Relaxed structures from a DFT study of CH3N(C)CH2CN(CH2)CH3 adsorbed on Ni(111)

They can include metastable forms and reference structures, such as a clean host or a free molecule. Learned potentials proposed many of the starting structures, and made any amorphous part.

A slab (C6H10N2Ni64, net moment 36.5 μB), relaxed in rev-vdW-DF2 with the first 32 atoms held:
82
Lattice="9.8909 0 0 -4.9455 8.5658 0 0 0 22.5" pbc="T T F"
Ni 0 0 6
Ni 2.473 0 6
Ni 4.946 0 6
Ni 7.418 0 6
Ni -1.236 2.141 6
Ni 1.236 2.141 6
Ni 3.709 2.141 6
Ni 6.182 2.141 6
Ni -2.473 4.283 6
Ni 0 4.283 6
Ni 2.473 4.283 6
Ni 4.946 4.283 6
Ni -3.709 6.424 6
Ni -1.236 6.424 6
Ni 1.236 6.424 6
Ni 3.709 6.424 6
Ni 0 1.428 8.019
Ni 2.473 1.428 8.019
Ni 4.946 1.428 8.019
Ni 7.418 1.428 8.019
Ni -1.236 3.569 8.019
Ni 1.236 3.569 8.019
Ni 3.709 3.569 8.019
Ni 6.182 3.569 8.019
Ni -2.473 5.71 8.019
Ni 0 5.71 8.019
Ni 2.473 5.71 8.019
Ni 4.946 5.71 8.019
Ni -3.709 7.852 8.019
Ni -1.236 7.852 8.019
Ni 1.236 7.852 8.019
Ni 3.709 7.852 8.019
Ni 1.234 0.701 10.031
Ni 3.719 0.703 10.03
Ni 6.198 0.699 10.049
Ni 8.653 0.719 10.017
Ni 0.008 2.854 10.025
Ni 2.482 2.856 10.017
Ni 4.95 2.853 10.017
Ni 7.415 2.86 10.025
Ni 3.71 5.005 10.022
Ni 6.199 4.991 10.042
Ni -2.457 7.124 10.039
Ni 2.472 7.145 10.045
Ni 4.946 7.138 10.021
Ni -1.222 4.982 10.057
Ni 1.232 4.991 10.052
Ni -0.007 7.121 10.053
Ni 1.316 2.126 11.992
Ni 3.72 2.128 12.029
Ni 6.128 2.135 12.003
Ni 2.505 4.28 12.034
Ni 4.923 4.28 12.014
Ni 1.253 6.424 12.035
Ni 3.711 6.404 12.028
Ni 6.155 6.45 12.006
Ni 0.006 8.548 12.036
Ni -2.458 8.556 12.025
Ni 0.01 0 12.075
Ni -1.244 2.224 12.073
Ni 0.095 4.245 12.145
Ni 7.357 4.294 12.092
Ni 7.429 0.008 12.168
Ni -1.247 6.398 12.164
C 8.7 0.805 13.266
C -0.858 3.436 13.587
N -1.928 4.339 13.983
C -1.588 5.765 13.978
H -2.415 6.328 14.433
H -0.633 5.952 14.498
N 8.919 1.153 14.561
H 0.733 2.39 14.593
C -0.368 2.495 14.698
H 6.762 2.852 14.875
H 6.094 4.506 14.922
C 7.012 3.911 15.026
H 3.82 7.777 15.304
C 9.294 0.142 15.543
H -4.452 8.518 15.515
H -0.578 2.882 15.711
H 7.438 4.068 16.032
H 9.01 0.481 16.551

A slab (C6H10N2Ni64, net moment 36.5 μB), relaxed in rev-vdW-DF2 with the first 32 atoms held:
82
Lattice="9.8909 0 0 -4.9455 8.5658 0 0 0 22.5" pbc="T T F"
Ni 0 0 6
Ni 2.473 0 6
Ni 4.946 0 6
Ni 7.418 0 6
Ni -1.236 2.141 6
Ni 1.236 2.141 6
Ni 3.709 2.141 6
Ni 6.182 2.141 6
Ni -2.473 4.283 6
Ni 0 4.283 6
Ni 2.473 4.283 6
Ni 4.946 4.283 6
Ni -3.709 6.424 6
Ni -1.236 6.424 6
Ni 1.236 6.424 6
Ni 3.709 6.424 6
Ni 0 1.428 8.019
Ni 2.473 1.428 8.019
Ni 4.946 1.428 8.019
Ni 7.418 1.428 8.019
Ni -1.236 3.569 8.019
Ni 1.236 3.569 8.019
Ni 3.709 3.569 8.019
Ni 6.182 3.569 8.019
Ni -2.473 5.71 8.019
Ni 0 5.71 8.019
Ni 2.473 5.71 8.019
Ni 4.946 5.71 8.019
Ni -3.709 7.852 8.019
Ni -1.236 7.852 8.019
Ni 1.236 7.852 8.019
Ni 3.709 7.852 8.019
Ni 1.25 0.709 10.013
Ni 3.712 0.698 10.026
Ni 6.186 0.701 10.019
Ni 8.656 0.709 10.013
Ni 0.01 2.851 10.025
Ni 2.487 2.86 10.027
Ni 4.954 2.862 10.033
Ni 7.422 2.855 10.022
Ni -1.229 4.995 10.027
Ni 1.261 4.987 10.048
Ni 3.719 4.998 10.048
Ni 0.006 7.124 10.03
Ni 2.493 7.124 10.049
Ni 4.95 7.126 10.042
Ni 6.181 5 10.065
Ni -2.48 7.121 10.053
Ni 0.005 0.044 12.022
Ni 7.428 0.001 12.025
Ni -1.227 2.14 12.02
Ni 3.727 2.093 11.991
Ni 6.216 2.103 12.011
Ni 1.244 2.163 12.008
Ni -2.43 4.261 12.02
Ni 0.012 4.276 12.027
Ni -1.214 6.395 12.036
Ni 1.244 6.421 12.026
Ni 0.024 8.546 12.025
Ni 2.527 0.015 12.1
Ni 4.975 4.206 12.087
Ni 2.488 4.252 12.142
Ni 3.693 6.447 12.149
Ni 6.134 6.382 12.255
C -3.651 7.973 13.258
C 4.78 5.931 13.642
C 3.123 4.149 13.972
N 4.536 4.532 13.979
H 3.03 3.137 14.393
H 2.501 4.874 14.524
N -4.083 7.955 14.53
H 5.303 2.777 14.829
H 6.414 4.17 14.87
C 5.027 6.788 14.886
H 1.583 1.284 14.983
C 5.367 3.861 14.998
H 4.06 7.107 15.33
C 0.891 0.546 15.409
H -0.112 1.001 15.485
H 5.572 6.218 15.661
H 5.011 4.095 16.017
H 1.236 0.251 16.413

A slab (C6H10N2Ni64, net moment 36.3 μB), relaxed in rev-vdW-DF2 with the first 32 atoms held:
82
Lattice="9.8909 0 0 -4.9455 8.5658 0 0 0 22.5" pbc="T T F"
Ni 0 0 6
Ni 2.473 0 6
Ni 4.946 0 6
Ni 7.418 0 6
Ni -1.236 2.141 6
Ni 1.236 2.141 6
Ni 3.709 2.141 6
Ni 6.182 2.141 6
Ni -2.473 4.283 6
Ni 0 4.283 6
Ni 2.473 4.283 6
Ni 4.946 4.283 6
Ni -3.709 6.424 6
Ni -1.236 6.424 6
Ni 1.236 6.424 6
Ni 3.709 6.424 6
Ni 0 1.428 8.019
Ni 2.473 1.428 8.019
Ni 4.946 1.428 8.019
Ni 7.418 1.428 8.019
Ni -1.236 3.569 8.019
Ni 1.236 3.569 8.019
Ni 3.709 3.569 8.019
Ni 6.182 3.569 8.019
Ni -2.473 5.71 8.019
Ni 0 5.71 8.019
Ni 2.473 5.71 8.019
Ni 4.946 5.71 8.019
Ni -3.709 7.852 8.019
Ni -1.236 7.852 8.019
Ni 1.236 7.852 8.019
Ni 3.709 7.852 8.019
Ni 1.223 0.707 10.039
Ni 3.689 0.721 9.997
Ni 6.202 0.722 9.999
Ni 8.662 0.712 10.034
Ni 2.474 2.855 10.022
Ni 1.243 4.991 10.028
Ni 3.727 4.99 10.031
Ni 6.19 5 10.037
Ni 0.011 7.13 10.002
Ni 2.486 7.126 10.02
Ni -0.017 2.849 10.052
Ni 4.972 2.84 10.057
Ni 7.423 2.855 10.064
Ni -1.226 5.009 10.056
Ni -2.45 7.131 10.061
Ni 4.959 7.155 10.055
Ni 4.911 0.06 11.937
Ni 2.448 0.022 12.016
Ni 1.273 2.158 12.013
Ni 3.711 2.166 12.024
Ni -2.459 4.321 12.037
Ni 0.022 4.274 12.024
Ni 2.498 4.283 12.033
Ni 4.979 4.264 12.044
Ni -3.688 6.43 12.046
Ni 3.736 6.399 12.014
Ni 2.447 8.513 12.019
Ni -1.223 2.166 12.118
Ni 1.27 6.4 12.081
Ni -0.01 0.019 12.184
Ni 6.204 2.09 12.201
Ni -1.192 6.455 12.218
C 0.138 7.329 13.23
C 7.02 0.95 13.556
C 9.423 0.595 14
N 8.31 1.555 13.961
H 0.4 1.069 14.48
N 0.357 7.83 14.464
H 4.193 8.224 14.513
C 6.294 0.32 14.746
H 7.452 3.246 14.867
C 8.279 2.545 15.054
H -0.665 3.102 15.051
H 5.762 1.107 15.319
H -1.164 6.657 15.274
H 2.108 8.452 15.431
C -0.589 7.552 15.539
H -1.286 8.399 15.671
H 8.149 2.045 16.03
H -0.047 7.381 16.483
